Relaxed structures: I41md NbAs(001) on R32 Ni3S2(10-11)

5 cells of NbAs(001) on 4 of Ni3S2(10-11), with [2-10] along [1-10-1]; the film is strained by +4.7% and +3.6% in the plane and −3.2% along its normal. The learned potential PET-MAD placed the film on the substrate, for up to three pairs of terminations. DFT then relaxed up to 6 Å on each side of the interface, with the rest of the substrate held and the rest of the film rigid, and the same atoms of each slab alone.

The interface (20 As, 20 Nb, 36 Ni and 24 S atoms), relaxed in r2SCAN+rVV10:
100
Lattice="8.0427 0 0 0.078 8.0423 0 0 0 34.56" pbc="T T F"
S 1.015 1.051 6.608
S 5.037 1.051 6.608
S 1.054 5.072 6.608
S 5.076 5.072 6.608
Ni 3.016 0.219 6.741
Ni 7.037 0.219 6.741
Ni 3.055 4.24 6.741
Ni 7.076 4.24 6.741
Ni 1.098 3.072 7.6
Ni 5.119 3.072 7.6
Ni 1.137 7.093 7.6
Ni 5.158 7.093 7.6
S 3.122 3.098 8.631
S 7.143 3.098 8.631
S 3.161 7.119 8.631
S 7.182 7.119 8.631
Ni 0.121 1.109 8.698
Ni 4.143 1.109 8.698
Ni 0.16 5.13 8.698
Ni 4.182 5.13 8.698
Ni 3.055 0.044 10.63
Ni 7.076 0.044 10.63
Ni 3.094 4.065 10.63
Ni 7.115 4.065 10.63
S 1.067 1.042 10.675
S 5.088 1.042 10.675
S 1.106 5.063 10.675
S 5.127 5.063 10.675
Ni 1.094 3.034 11.654
Ni 5.116 3.034 11.654
Ni 1.133 7.055 11.654
Ni 5.155 7.055 11.654
S 3.103 3.05 12.623
S 7.109 3.037 12.634
S 7.15 7.073 12.646
Ni 0.044 1.043 12.658
Ni 4.078 1.054 12.704
Ni 0.075 5.071 12.675
Ni 4.112 5.074 12.66
S 3.134 7.086 12.666
Ni 7.044 0.011 14.633
S 1.042 1 14.614
Ni 3.045 4.029 14.6
Ni 7.017 3.997 14.635
Ni 2.996 0.014 14.697
S 5.032 0.998 14.731
S 0.981 4.993 14.698
S 5.071 5.001 14.669
Ni 1.044 2.981 15.653
Ni 5.064 7.045 15.7
Ni 5.21 2.838 16.037
Ni 0.827 6.426 16.385
S 3.027 2.964 16.491
Ni 0.197 0.88 16.61
S 2.963 6.94 16.613
Ni 4.107 4.975 16.677
Ni 6.614 5.262 16.652
S 7.288 3.063 16.838
S 6.903 7.373 16.786
Ni 3.889 0.937 16.995
Nb 0.264 4.662 18.533
Nb 6.675 1.431 18.638
Nb 5.169 6.314 18.61
Nb 1.855 7.838 18.621
Nb 3.613 3.077 18.725
As 4.245 0.633 19.463
As 1.126 2.243 19.467
As 5.951 3.929 19.539
As 2.712 5.463 19.483
As 7.581 7.038 19.605
Nb 2.691 1.45 21.434
Nb 7.546 3.05 21.426
Nb 4.323 4.7 21.443
Nb 1.147 6.26 21.474
Nb 5.954 7.885 21.456
As 5.109 2.26 22.339
As 1.913 3.852 22.347
As 3.547 7.087 22.348
As 0.27 0.65 22.351
As 6.753 5.465 22.364
Nb 4.29 0.648 24.268
Nb 1.088 2.256 24.268
Nb 5.93 3.865 24.268
Nb 2.728 5.473 24.268
Nb 7.569 7.082 24.268
As 6.708 1.452 25.194
As 3.507 3.061 25.194
As 0.305 4.669 25.194
As 5.146 6.278 25.194
As 1.945 7.886 25.194
Nb 0.267 0.649 27.156
Nb 5.108 2.258 27.156
Nb 1.906 3.866 27.156
Nb 6.748 5.475 27.156
Nb 3.546 7.083 27.156
As 2.685 1.451 28.037
As 7.526 3.06 28.037
As 4.324 4.668 28.037
As 1.123 6.277 28.037
As 5.964 7.885 28.037

The strained slab of I41md NbAs(001) alone (20 As and 20 Nb atoms), relaxed in r2SCAN+rVV10:
40
Lattice="8.0427 0 0 0.078 8.0423 0 0 0 22.4" pbc="T T F"
Nb 6.708 1.43 6.728
Nb 3.507 3.038 6.728
Nb 0.305 4.647 6.728
Nb 5.146 6.255 6.728
Nb 1.945 7.864 6.728
As 4.288 0.626 6.927
As 1.086 2.234 6.927
As 5.927 3.843 6.927
As 2.726 5.451 6.927
As 7.567 7.06 6.926
Nb 2.687 1.429 8.991
Nb 7.528 3.037 8.991
Nb 4.326 4.646 8.991
Nb 1.125 6.254 8.991
Nb 5.966 7.863 8.991
As 0.266 0.625 9.952
As 5.107 2.233 9.952
As 1.905 3.841 9.952
As 6.747 5.45 9.952
As 3.545 7.058 9.952
Nb 4.288 0.624 11.862
Nb 1.086 2.233 11.862
Nb 5.928 3.841 11.862
Nb 2.726 5.45 11.862
Nb 7.567 7.058 11.862
As 6.706 1.428 12.788
As 3.505 3.037 12.788
As 0.303 4.645 12.788
As 5.144 6.254 12.788
As 1.943 7.862 12.788
Nb 0.265 0.626 14.749
Nb 5.106 2.234 14.749
Nb 1.904 3.843 14.749
Nb 6.746 5.451 14.749
Nb 3.544 7.06 14.749
As 2.682 1.428 15.631
As 7.524 3.036 15.631
As 4.322 4.644 15.631
As 1.121 6.253 15.631
As 5.962 7.862 15.631
